Relaxed surfaces of KHf12B16Bi7 (R3m)

Miller indices refer to the conventional cell with roughly a = 6.4 Å, c = 49.4 Å. A slab's termination, or an adsorbate's site, needn't be the most stable one. Unless it was free, the lattice is the bulk crystal's, which may come from another functional.

A (0001) slab (16 B, 7 Bi, 12 Hf and 1 K atoms, net moment 0.8 μB), relaxed in r2SCAN+rVV10 with the first 24 atoms held:
36
Lattice="6.4114 0 0 -3.2057 5.5524 0 0 0 28.8762" pbc="T T F"
Hf 1.589 0.917 11.781
Hf 4.823 0.917 11.781
Hf 0 3.702 11.789
Hf 3.206 3.718 11.781
B 0 0 13.448
B 3.206 0.002 13.444
B 0 1.852 13.432
B 3.206 1.851 13.422
B 1.604 2.775 13.444
B 4.807 2.775 13.444
B -1.602 4.627 13.432
B 1.602 4.627 13.432
Hf 1.604 0.926 15.158
Hf 4.808 0.926 15.158
Hf 0 3.702 15.155
Hf 3.206 3.701 15.158
B 0 0 16.893
B 3.206 0 16.89
B 0 1.85 16.876
B 3.206 1.851 16.876
B -1.603 2.776 16.89
B 1.603 2.776 16.89
B -1.603 4.627 16.876
B 1.603 4.627 16.876
K 0 0 7.821
Bi 3.206 0.01 9.309
Bi 1.612 2.771 9.309
Bi 4.8 2.771 9.309
Hf 1.603 0.925 18.548
Hf 4.808 0.925 18.548
Hf 0 3.702 18.546
Hf 3.206 3.702 18.548
Bi 0 1.848 21.073
Bi 3.206 1.851 21.077
Bi -1.605 4.628 21.073
Bi 1.605 4.628 21.073

A (11-23) slab (64 B, 28 Bi, 48 Hf and 4 K atoms, net moment 1.2 μB), relaxed in r2SCAN+rVV10 with the first 56 atoms held:
144
Lattice="11.1048 0 0 -1.8508 16.6054 0 0 0 28.8452" pbc="T T F"
Hf 3.701 6.646 12.057
Hf 9.254 6.643 12.056
B 0 8.346 12.391
B 1.851 8.332 12.388
B 5.552 8.348 12.392
B 7.403 8.332 12.389
Bi 2.77 0.588 12.488
Bi 8.323 0.584 12.508
Hf 3.697 9.974 12.712
Hf 9.254 9.967 12.71
Hf 0.917 3.02 12.992
Hf 6.47 3.026 12.964
Bi 7.394 12.425 13.194
Bi 1.851 12.473 13.203
B 4.627 4.643 13.297
B 10.179 4.644 13.296
B 2.775 4.655 13.297
B 8.328 4.654 13.3
Hf 0.926 6.337 13.629
Hf 6.478 6.336 13.63
K 9.254 15.393 13.778
B 2.776 8.036 13.964
B 4.627 8.023 13.961
B 8.329 8.036 13.964
B 10.18 8.022 13.962
Bi 5.564 0.277 14.071
Hf 0.928 9.665 14.28
Hf 6.48 9.663 14.289
Hf 3.702 2.722 14.552
Hf 9.271 2.714 14.55
Bi -0.921 12.114 14.774
Bi 4.632 12.117 14.759
B 0 4.349 14.872
B 1.852 4.334 14.869
B 5.554 4.345 14.871
B 7.403 4.323 14.867
Hf 3.702 6.024 15.202
Hf 9.253 6.027 15.202
B 0 7.729 15.537
B 1.85 7.713 15.534
B 5.552 7.727 15.537
B 7.403 7.713 15.534
Bi 6.472 16.575 15.633
Bi 0.92 16.571 15.653
Hf 3.702 9.348 15.856
Hf 9.249 9.355 15.857
Hf 0.917 2.407 16.109
Hf 6.47 2.402 16.137
Bi 1.841 11.806 16.339
Bi 7.403 11.854 16.349
B 2.775 4.035 16.446
B 4.627 4.025 16.441
B 8.328 4.036 16.442
B 10.179 4.025 16.442
Hf 0.926 5.717 16.776
Hf 6.478 5.718 16.774
Bi 5.591 2.042 7.298
Hf 3.747 4.263 8.24
Hf 9.199 4.299 8.234
Bi 8.384 1.505 8.68
B 0.033 5.564 8.679
B 1.819 5.556 8.671
B 5.578 5.64 8.714
B 7.359 5.605 8.703
Hf 3.696 7.267 8.942
Hf 9.258 7.261 8.948
Bi 3.006 1.428 9.074
B 7.372 8.831 9.321
B 0.021 8.896 9.321
B 1.815 8.854 9.334
B 5.565 8.886 9.319
Hf 3.667 10.302 9.421
Hf 9.216 10.292 9.407
Bi 7.437 12.746 9.359
Bi 1.907 12.812 9.631
Hf 0.95 3.671 9.834
Hf 6.453 3.689 9.793
K 3.877 16.013 10.133
B 2.775 5.289 10.196
B 4.627 5.279 10.204
B 8.319 5.3 10.209
B 10.176 5.256 10.194
Hf 0.922 6.94 10.495
Hf 6.471 6.954 10.519
Bi -0.029 0.931 10.723
B -0.926 8.607 10.848
B 4.622 8.61 10.848
B 2.768 8.631 10.858
B 8.328 8.626 10.857
Hf 6.481 10.233 11.038
Hf 0.913 10.251 11.052
Bi -1.032 12.73 11.051
Bi 4.708 12.705 11.066
Hf 9.234 3.335 11.393
Hf 3.713 3.356 11.424
B -0.011 4.938 11.736
B 1.855 4.927 11.735
B 7.407 4.932 11.734
B 5.542 4.954 11.741
B 2.771 7.436 17.101
B 4.633 7.418 17.094
B 8.324 7.437 17.102
B 10.185 7.418 17.093
K 3.42 14.687 17.241
Hf 0.932 9.029 17.428
Hf 6.485 9.034 17.423
Bi -1.722 16.298 17.525
Hf 3.694 2.108 17.797
Hf 9.275 2.137 17.767
B 1.849 3.739 17.967
B 7.405 3.745 17.982
B 0.003 3.76 17.987
B 5.546 3.754 17.986
Bi -0.854 11.441 18.209
Hf 3.695 5.414 18.326
Hf 9.251 5.41 18.33
Bi 4.69 11.434 18.251
B -0.007 7.096 18.634
B 1.844 7.068 18.636
B 5.543 7.098 18.633
B 7.399 7.07 18.635
Bi 5.961 16.252 18.74
Hf 3.683 8.637 19.075
Hf 9.238 8.637 19.07
Bi 0.897 16.239 19.306
Hf 0.957 2.065 19.419
Hf 6.471 2.119 19.458
B 2.787 3.517 19.49
B 4.578 3.491 19.517
B 8.357 3.502 19.5
B 10.156 3.452 19.517
Hf 0.915 5.113 19.894
Hf 6.475 5.119 19.894
Bi 1.861 10.991 20.02
Bi 7.393 10.953 20.018
B 4.595 6.725 20.136
B 10.15 6.726 20.139
B 2.786 6.76 20.166
B 8.344 6.758 20.168
K 9.321 14.065 20.482
Hf 0.895 8.1 20.597
Hf 6.445 8.089 20.6
Bi -0.872 10.432 21.472
Bi 4.664 10.418 21.473

A (01-15) slab (48 B, 21 Bi, 36 Hf and 3 K atoms, net moment 1.4 μB), relaxed in r2SCAN+rVV10 with the first 36 atoms held:
108
Lattice="6.4114 0 0 3.2057 18.7377 0 0 0 29.1405" pbc="T T F"
B 4.809 14.342 12.608
B 8.014 14.342 12.608
Hf 3.206 16.24 12.627
Hf 6.411 16.236 12.62
Bi 1.595 0.136 13.048
Bi 4.817 0.136 13.048
B 3.206 9.975 13.318
B 6.411 9.978 13.322
Hf 4.808 11.922 13.362
Hf 8.015 11.922 13.362
B 3.206 13.873 13.406
B 6.411 13.873 13.407
Bi 1.593 4.995 13.691
Bi 4.819 4.995 13.691
Hf 3.206 7.622 14.112
Hf 6.411 7.623 14.094
B 4.808 9.507 14.12
B 8.015 9.507 14.12
B 3.206 12.971 15.022
B 6.411 12.974 15.024
Hf 4.804 14.872 15.035
Hf 8.019 14.872 15.035
K 3.206 2.307 15.351
Bi 3.206 17.543 15.49
Bi 6.411 17.496 15.474
B 1.601 8.603 15.735
B 4.81 8.603 15.735
Hf 3.206 10.548 15.775
Hf 6.411 10.55 15.777
B 4.809 12.502 15.82
B 8.014 12.502 15.82
Bi 6.411 3.632 16.09
Hf 1.617 6.239 16.53
Hf 4.794 6.239 16.53
B 3.206 8.137 16.533
B 6.411 8.127 16.528
Bi 1.619 2.346 6.924
Bi 4.792 2.346 6.924
Hf 6.411 18.499 7.415
Hf 3.206 18.574 7.545
B 4.8 16.951 7.924
B 8.022 16.951 7.924
Bi 1.596 7.951 8.522
Bi 4.815 7.951 8.522
Hf 4.806 14.544 8.62
Hf 8.017 14.544 8.62
B 3.206 16.443 8.587
B 6.411 16.448 8.583
B 3.206 12.732 8.66
B 6.411 12.738 8.663
B 4.808 12.215 9.262
B 8.015 12.215 9.262
Hf 3.206 10.39 9.354
Hf 6.411 10.392 9.364
K 6.411 4.937 9.711
Bi 3.206 1.593 9.883
Bi 6.411 1.472 10.235
B 3.206 15.661 10.217
B 6.411 15.656 10.206
Hf 4.817 17.556 10.194
Hf 8.005 17.556 10.194
B 4.807 11.329 10.938
B 8.015 11.329 10.938
Bi 3.206 6.497 11.043
Hf 3.206 13.27 11.029
Hf 6.411 13.272 11.03
B 4.808 15.209 11.004
B 8.015 15.209 11.004
Hf 1.588 8.985 11.688
Hf 4.823 8.985 11.688
B 3.206 10.855 11.722
B 6.411 10.867 11.722
B 4.809 11.61 17.428
B 8.014 11.61 17.428
Hf 3.206 13.489 17.47
Hf 6.411 13.494 17.469
B 3.206 7.269 18.14
B 6.411 7.263 18.135
Hf 1.604 9.198 18.11
Hf 4.807 9.198 18.11
Bi 4.807 16.042 18.092
Bi 8.016 16.042 18.092
B 3.206 11.136 18.206
B 6.411 11.136 18.208
Hf 3.206 4.917 18.888
Hf 6.411 4.914 18.943
B 1.602 6.814 18.925
B 4.809 6.814 18.925
Bi 1.605 2.223 18.989
Bi 4.806 2.223 18.989
Hf 4.811 12.058 19.805
Hf 8.012 12.058 19.805
B 3.206 10.234 19.862
B 6.411 10.233 19.866
B 1.608 6.005 20.54
B 4.803 6.005 20.54
Hf 3.206 7.923 20.517
Hf 6.411 7.914 20.537
B 4.809 9.725 20.474
B 8.014 9.725 20.474
Bi 3.206 14.393 20.816
Bi 6.411 14.455 20.754
K 3.206 18.167 21.022
B 3.206 5.507 21.17
B 6.411 5.472 21.213
Hf 1.647 3.89 21.566
Hf 4.765 3.89 21.566
Bi 3.206 1.424 22.118

A (11-20) slab (64 B, 28 Bi, 48 Hf and 4 K atoms, net moment 1.1 μB), relaxed in r2SCAN+rVV10 with the first 72 atoms held:
144
Lattice="11.1048 0 0 3.7016 16.2931 0 0 0 26.7943" pbc="T T F"
Bi 2.77 1.543 10.99
Bi 8.323 1.543 11.01
Hf 0.917 4.027 11.014
Hf 6.47 4.027 10.986
B 2.775 5.69 10.998
B 4.627 5.679 11.001
B 8.328 5.69 11.002
B 10.179 5.679 10.999
Hf 6.478 7.404 11.001
Hf 12.031 7.404 10.999
B 2.776 9.136 11
B 4.627 9.122 10.999
B 8.329 9.136 11
B 10.18 9.122 11.001
Hf 6.48 10.796 11.004
Hf 12.033 10.796 10.996
Bi 4.632 13.294 10.992
Bi 10.184 13.294 11.008
K 11.105 0.026 12.603
Bi 5.564 1.543 12.603
Hf 3.702 4.036 12.603
Hf 9.271 4.027 12.603
B 1.852 5.679 12.603
B 5.554 5.69 12.603
B 7.403 5.668 12.603
B 11.105 5.694 12.603
Hf 3.702 7.401 12.603
Hf 9.253 7.404 12.603
B 5.552 9.136 12.603
B 7.403 9.122 12.603
B 11.105 9.139 12.603
B 12.955 9.122 12.603
Hf 3.702 10.789 12.603
Hf 9.249 10.796 12.603
Bi 7.403 13.342 12.603
Bi 12.946 13.294 12.603
Bi 2.77 1.543 14.216
Bi 8.323 1.543 14.196
Hf 0.917 4.027 14.191
Hf 6.47 4.027 14.22
B 2.775 5.69 14.207
B 4.627 5.679 14.205
B 8.328 5.69 14.204
B 10.179 5.679 14.206
Hf 6.478 7.404 14.205
Hf 12.031 7.404 14.207
B 2.776 9.136 14.205
B 4.627 9.122 14.206
B 8.329 9.136 14.206
B 10.18 9.122 14.205
Hf 6.48 10.796 14.201
Hf 12.033 10.796 14.21
Bi 4.632 13.294 14.214
Bi 10.184 13.294 14.198
K 5.552 0.026 15.809
Bi 11.117 1.543 15.809
Hf 3.718 4.027 15.809
Hf 9.254 4.036 15.809
B 1.851 5.668 15.809
B 5.552 5.694 15.809
B 7.404 5.679 15.809
B 11.107 5.69 15.809
Hf 3.701 7.404 15.809
Hf 9.254 7.401 15.809
B 5.552 9.139 15.809
B 7.403 9.122 15.809
B 11.105 9.136 15.809
B 12.956 9.122 15.809
Hf 3.697 10.796 15.809
Hf 9.254 10.789 15.809
Bi 7.394 13.294 15.809
Bi 12.956 13.342 15.809
K 8.506 15.645 6.39
Bi 10.225 12.699 7.033
Bi 2.707 1.862 7.492
Bi 4.68 13.05 7.534
Hf 6.455 4.444 7.637
Hf 12.06 4.289 7.741
Hf 12.005 10.439 7.677
Hf 6.452 10.506 7.729
Hf 6.479 7.45 7.827
Hf 12.024 7.384 7.824
B 8.372 5.736 7.883
B 10.149 5.676 7.879
B 2.798 5.75 7.915
B 4.582 5.75 7.885
B 10.147 9.021 7.896
B 2.803 9.075 7.877
B 4.599 9.059 7.902
B 8.348 9.088 7.88
Bi 5.99 1.823 8.678
Bi 12.759 13.181 8.839
Bi 7.521 13.184 8.875
Bi 11.124 1.63 9.123
Hf 3.734 4.063 9.333
Hf 3.682 10.748 9.312
Hf 9.264 10.722 9.322
Hf 9.255 4.065 9.389
B 5.554 5.735 9.431
B 7.4 5.706 9.428
B 11.102 5.699 9.438
Hf 3.697 7.411 9.416
Hf 9.254 7.393 9.412
B 5.546 9.13 9.444
B 7.406 9.101 9.44
B 11.105 9.108 9.437
B 12.951 9.089 9.431
B 1.855 5.678 9.451
Hf 0.937 4.048 17.423
B 2.776 5.707 17.376
B 4.629 5.699 17.367
B 8.325 5.725 17.365
B 10.179 5.688 17.371
Hf 6.473 7.406 17.386
Hf 12.03 7.39 17.407
B 2.77 9.117 17.37
B 4.625 9.093 17.376
B 8.329 9.112 17.369
B 10.179 9.093 17.375
Hf 6.468 4.065 17.456
Hf 6.484 10.723 17.502
Hf 12.017 10.743 17.492
Bi 2.887 1.671 17.76
Bi 4.722 13.155 17.945
Bi 10.05 13.179 17.942
Bi 8.411 1.716 18.002
B 1.826 5.672 18.925
B 7.363 5.722 18.906
B 11.139 5.687 18.922
B 5.58 5.759 18.901
B 7.375 9.021 18.916
B 12.924 9.047 18.91
B 5.566 9.077 18.932
B 11.127 9.084 18.931
Hf 3.696 7.4 18.989
Hf 9.26 7.407 18.981
Hf 3.749 4.302 19.077
Hf 9.214 4.359 19.098
Hf 3.669 10.478 19.1
Hf 9.218 10.469 19.112
Bi 12.996 12.992 19.34
K 3.775 16.226 19.337
Bi 5.547 1.86 19.433
Bi 7.445 12.854 19.643

A (10-17) slab (48 B, 21 Bi, 36 Hf and 3 K atoms, net moment 1.7 μB), relaxed in r2SCAN+rVV10 with the first 36 atoms held:
108
Lattice="6.4114 0 0 -3.2057 20.8162 0 0 0 27.1856" pbc="T T F"
B 1.601 6.182 12.126
B 4.81 6.182 12.126
B 0 10.607 12.153
B 3.206 10.609 12.151
Hf 0 4.294 12.423
Hf 3.206 4.311 12.431
Bi 3.206 16.203 12.433
Bi 3.206 1.201 12.524
Hf 1.602 8.675 12.507
Hf 4.809 8.675 12.507
Bi 0 16.171 12.47
Hf 0 13.052 12.573
Hf 3.206 13.061 12.573
B 0 6.74 12.863
B 3.206 6.748 12.856
B -1.603 11.172 12.886
B 1.603 11.172 12.886
K 0 0.021 13.477
B 0 7.908 14.297
B 3.206 7.912 14.296
B -1.603 12.335 14.326
B 1.603 12.335 14.326
Hf 1.617 6.037 14.615
Hf 4.794 6.037 14.615
Bi -1.595 17.89 14.632
Bi 1.595 17.89 14.632
Bi 1.593 2.94 14.711
Bi 4.819 2.94 14.711
Hf 0 10.401 14.682
Hf 3.206 10.403 14.681
Hf -1.607 14.784 14.74
Hf 1.607 14.784 14.74
B 1.602 8.477 15.03
B 4.809 8.477 15.03
B 0 12.9 15.06
B 3.206 12.899 15.059
Bi 1.585 19.707 6.66
Bi -1.607 11.97 7.314
Bi 1.6 11.973 7.32
K -1.611 17.845 7.574
Hf -0.046 1.177 7.813
Hf 3.212 1.186 7.78
B 1.583 2.854 7.918
B 4.795 2.866 7.938
B -0.003 7.125 7.977
B 3.205 7.128 7.972
Hf 1.597 5.327 8.207
Hf 4.805 5.331 8.231
Hf 3.202 9.549 8.3
Hf 0 9.55 8.296
B -0.01 3.427 8.509
B 3.202 3.412 8.54
B 1.601 7.73 8.488
B 4.806 7.729 8.488
Bi 1.465 20.172 9.821
B -0.007 4.498 9.959
B 3.204 4.503 9.961
B 1.602 8.871 10.001
B 4.806 8.872 10
Bi -1.605 14.223 10.001
Bi 1.603 14.226 10.005
Bi -1.753 20.463 10.008
Hf 1.589 2.638 10.275
Hf 4.812 2.572 10.29
Hf -0.002 6.97 10.406
Hf 3.205 6.968 10.408
Hf -1.604 11.286 10.407
Hf 1.603 11.284 10.409
B 4.807 5.044 10.688
B 1.599 5.057 10.683
B -0.001 9.451 10.716
B 3.205 9.451 10.716
B 1.607 9.617 16.468
B 4.801 9.616 16.467
B 0 14.032 16.496
B 3.205 14.034 16.497
Hf 3.204 7.732 16.791
Hf -0.003 7.79 16.76
Hf -1.605 12.102 16.775
Hf 1.603 12.103 16.774
Hf -0.001 16.483 16.93
Hf 3.205 16.48 16.931
Bi 0.119 4.888 17.078
B -0.002 10.197 17.175
B 3.205 10.188 17.174
B -1.603 14.582 17.222
B 1.602 14.582 17.222
Bi -0.001 19.636 17.458
Bi 3.205 19.631 17.497
K 3.32 3.385 18.285
B -0.002 11.326 18.694
B 3.204 11.323 18.684
B -1.605 15.64 18.676
B 1.603 15.64 18.676
Hf 1.592 9.504 18.887
Hf 4.816 9.501 18.884
Hf 3.205 13.725 18.949
Hf -0.001 13.725 18.953
B -1.606 11.922 19.207
B 1.603 11.922 19.207
B -0.001 16.176 19.305
B 3.205 16.173 19.304
Hf -1.606 17.832 19.525
Hf 1.604 17.832 19.524
Bi -0.005 7.041 19.813
Bi 3.199 7.078 19.79
Bi 0 20.332 20.481
Bi 3.205 20.275 20.57

A (11-26) slab (64 B, 28 Bi, 48 Hf and 4 K atoms, net moment 1.7 μB), relaxed in r2SCAN+rVV10 with the first 72 atoms held:
144
Lattice="11.1048 0 0 3.7016 17.5091 0 0 0 30.3109" pbc="T T F"
Bi 6.472 17.188 12.245
B 1.851 4.1 12.273
B 5.552 4.125 12.283
B 7.404 4.11 12.277
B 11.107 4.121 12.281
Bi 12.024 17.181 12.264
Hf 6.48 9.461 12.655
Hf 12.033 9.457 12.664
Hf 3.701 5.716 12.909
Hf 9.254 5.713 12.908
Hf 0.917 1.982 13.177
Hf 6.47 1.992 13.151
K 3.702 15.186 13.191
B 1.851 7.315 13.538
B 5.552 7.331 13.544
B 7.403 7.315 13.538
B 11.105 7.328 13.543
Bi 4.632 11.781 13.582
Bi 10.184 11.787 13.567
Bi 9.266 16.598 13.746
B 2.775 3.535 13.771
B 4.627 3.523 13.769
B 8.328 3.533 13.774
B 10.179 3.524 13.768
Hf 9.254 8.866 14.149
Hf 3.697 8.872 14.151
Hf 6.478 5.129 14.401
Hf 12.031 5.129 14.4
Hf 3.702 1.408 14.659
Hf 9.271 1.4 14.656
B 2.776 6.741 15.035
B 4.627 6.728 15.029
B 8.329 6.741 15.035
B 10.18 6.728 15.03
Bi 7.394 11.197 15.066
Bi 12.956 11.242 15.084
Bi 6.472 16.007 15.247
Bi 12.024 16.014 15.228
B 1.852 2.937 15.26
B 5.554 2.947 15.264
B 7.403 2.926 15.256
B 11.105 2.951 15.266
Hf 6.48 8.284 15.647
Hf 12.033 8.287 15.638
Hf 3.702 4.539 15.891
Hf 9.253 4.542 15.892
Hf 0.917 0.818 16.134
Hf 6.47 0.808 16.16
K 9.254 14.012 16.174
B 1.85 6.141 16.521
B 7.403 6.141 16.521
B 5.552 6.154 16.526
B 11.105 6.157 16.527
Bi 4.632 10.613 16.55
Bi 10.184 10.607 16.565
Bi 3.713 15.424 16.729
B 4.627 2.35 16.751
B 10.179 2.349 16.752
B 2.775 2.36 16.757
B 8.328 2.361 16.754
Hf 3.702 7.692 17.132
Hf 9.249 7.698 17.134
Hf 0.926 3.955 17.384
Hf 6.478 3.956 17.383
Hf 3.718 0.226 17.639
Hf 9.254 0.234 17.642
B 2.776 5.567 18.018
B 4.627 5.554 18.013
B 8.329 5.567 18.018
B 10.18 5.555 18.012
Bi 12.946 10.023 18.049
Bi 7.403 10.068 18.067
Bi 5.593 2.079 7.384
Bi 8.397 1.315 8.666
Hf 3.756 4.111 8.72
Hf 9.208 4.15 8.722
Bi 3.02 1.175 9.003
B 1.828 5.305 9.385
B 7.367 5.343 9.427
B 11.14 5.312 9.393
B 5.584 5.372 9.44
K 9.423 16.486 9.851
Hf 9.263 6.948 9.984
Hf 3.704 6.95 9.975
Hf 6.454 3.255 10.134
Hf 0.951 3.232 10.166
Bi 11.093 0.374 10.57
B 1.825 8.45 10.669
B 7.382 8.449 10.667
B 5.584 8.493 10.662
B 11.137 8.499 10.663
B 2.78 4.747 10.831
B 4.63 4.737 10.839
B 10.179 4.717 10.825
B 8.322 4.756 10.845
Hf 3.673 9.85 11.067
Hf 9.229 9.854 11.073
Hf 12.032 6.325 11.425
Hf 6.477 6.339 11.45
Hf 3.715 2.612 11.685
Hf 9.236 2.602 11.656
Bi 7.565 12.294 11.811
Bi 13.085 12.269 11.806
B 2.772 7.903 12.101
B 4.63 7.893 12.094
B 8.328 7.905 12.102
B 10.187 7.89 12.094
B 1.854 1.774 18.184
B 5.547 1.794 18.213
B 7.405 1.781 18.204
B 11.103 1.791 18.206
Bi 11.636 15.062 18.299
Bi 6.426 14.976 18.505
Hf 6.491 7.086 18.627
Hf 12.029 7.07 18.631
Hf 9.251 3.343 18.853
Hf 3.698 3.352 18.856
Hf 4.656 17.339 19.234
Hf 10.179 17.39 19.314
K 3.578 12.885 19.387
B 1.844 4.921 19.463
B 7.403 4.932 19.459
B 11.102 4.945 19.465
B 5.547 4.963 19.463
B 2.794 1.242 19.618
B 4.576 1.223 19.645
B 8.358 1.243 19.636
B 10.152 1.181 19.634
Bi 10.183 9.368 19.722
Bi 4.739 9.295 19.896
Hf 3.678 6.397 20.188
Hf 9.258 6.39 20.182
Hf 0.92 2.736 20.321
Hf 6.475 2.764 20.333
B 2.799 4.323 20.898
B 4.6 4.319 20.867
B 8.343 4.33 20.899
B 10.148 4.285 20.862
Bi 12.814 8.478 21.52
Hf 11.999 5.523 21.597
Hf 6.458 5.583 21.574
Bi 7.563 8.494 21.622
Bi 4.657 7.808 22.772
Bi 10.244 7.469 23.024

A (11-29) slab (64 B, 28 Bi, 48 Hf and 4 K atoms, net moment 2.1 μB), relaxed in r2SCAN+rVV10 with the first 85 atoms held:
144
Lattice="11.1048 0 0 -1.8508 18.9196 0 0 0 31.2021" pbc="T T F"
Hf 3.702 9.291 12.48
Hf 9.249 9.297 12.483
K 9.254 15.683 12.53
B 0.002 3.271 12.648
B 1.851 3.251 12.637
B 7.404 3.261 12.643
B 5.552 3.274 12.65
B 4.627 7.041 13.013
B 10.18 7.042 13.012
B 2.776 7.053 13.02
B 8.329 7.053 13.02
Hf 0.917 1.017 13.196
Hf 6.47 1.031 13.171
Bi 3.713 16.99 13.301
Hf 3.701 4.747 13.52
Hf 9.254 4.744 13.518
Bi 1.841 11.448 13.753
Bi 7.403 11.49 13.778
Hf 0.928 8.48 13.867
Hf 6.48 8.484 13.86
B 4.627 2.446 14.024
B 10.179 2.446 14.022
B 2.775 2.457 14.027
B 8.328 2.455 14.03
B 0 6.238 14.4
B 1.851 6.226 14.393
B 5.552 6.241 14.402
B 7.403 6.227 14.393
Hf 3.702 0.216 14.568
Hf 9.271 0.209 14.564
Bi 0.92 16.17 14.69
Bi 6.472 16.18 14.673
Hf 0.926 3.932 14.899
Hf 6.478 3.931 14.901
Bi -0.921 10.638 15.126
Bi 4.632 10.629 15.14
Hf 3.697 7.667 15.244
Hf 9.254 7.662 15.24
K 3.702 14.054 15.291
B 0 1.644 15.411
B 1.852 1.631 15.403
B 5.554 1.641 15.409
B 7.403 1.622 15.398
B 2.776 5.424 15.781
B 4.627 5.412 15.773
B 8.329 5.424 15.78
B 10.18 5.411 15.774
Hf -0.934 18.321 15.932
Hf 4.619 18.307 15.957
Bi 9.266 15.36 16.062
Hf 3.702 3.115 16.279
Hf 9.253 3.117 16.28
Bi 7.394 9.819 16.514
Bi 1.851 9.861 16.538
Hf 0.928 6.855 16.62
Hf 6.48 6.85 16.628
B 2.775 0.825 16.791
B 4.627 0.817 16.783
B 8.328 0.827 16.788
B 10.179 0.816 16.784
B 0 4.611 17.162
B 1.85 4.597 17.154
B 5.552 4.609 17.161
B 7.403 4.597 17.154
Hf 1.867 17.499 17.325
Hf 7.403 17.506 17.329
Bi 0.92 14.551 17.434
Bi 6.472 14.54 17.451
Hf 0.926 2.302 17.661
Hf 6.478 2.303 17.66
Bi 4.632 9.008 17.887
Bi 10.184 9 17.901
Hf 3.702 6.032 18.001
Hf 9.249 6.038 18.004
K 9.254 12.424 18.051
B 0.002 0.012 18.17
B 5.552 0.015 18.172
B 7.404 0.002 18.164
B 0 18.912 18.158
B 2.776 3.794 18.541
B 4.627 3.782 18.535
B 8.329 3.794 18.541
B 10.18 3.783 18.534
Hf -0.934 16.677 18.717
Hf 4.619 16.692 18.693
Bi 5.586 2.14 7.446
Bi 8.392 1.159 8.575
Bi 2.992 0.975 8.86
Hf 3.758 3.881 9.128
Hf 9.215 3.917 9.135
K 3.887 17.742 9.419
B 1.831 4.95 9.98
B 0.038 4.953 9.987
B 5.586 5.006 10.045
B 7.376 4.979 10.025
Bi 9.248 18.829 10.294
Hf 0.954 2.777 10.409
Hf 6.456 2.807 10.375
Hf 3.71 6.507 10.817
Hf 9.262 6.504 10.824
B 4.633 4.143 11.321
B 10.181 4.125 11.303
B 2.782 4.156 11.313
B 8.326 4.161 11.33
B 5.571 7.926 11.749
B 7.395 7.888 11.748
Hf 3.718 1.912 11.803
Hf 9.242 1.906 11.778
B 0.019 7.937 11.752
B 1.839 7.889 11.754
Bi 0.941 17.937 11.788
Bi 6.514 17.908 11.842
Hf 0.929 5.632 12.147
Hf 6.48 5.638 12.172
Hf 3.693 1.417 19.022
Hf 9.251 1.415 19.023
Hf 6.473 5.148 19.399
Hf 0.927 5.159 19.396
Bi 1.797 8.107 19.437
Bi 7.438 8.097 19.443
B 8.31 18.046 19.433
B 0.93 18.087 19.421
B 2.75 18.054 19.433
B 6.486 18.09 19.43
B -0.006 2.93 19.873
B 1.85 2.899 19.865
B 5.548 2.912 19.874
B 7.397 2.885 19.866
Hf 6.47 0.541 20.366
Hf 0.918 0.57 20.372
Hf 3.714 4.218 20.823
Hf 9.232 4.216 20.833
Bi 4.609 7.251 20.809
B 4.592 2.022 21.14
B 10.157 2.052 21.148
Bi 10.253 7.129 21.064
B 8.353 2.041 21.174
B 2.781 2.068 21.181
Hf 6.452 3.098 22.076
Hf 0.901 3.191 22.06
Bi 7.175 5.986 22.537
Bi 2.086 6 22.671
Bi 10.205 5.195 23.607
Bi 4.654 4.605 23.882
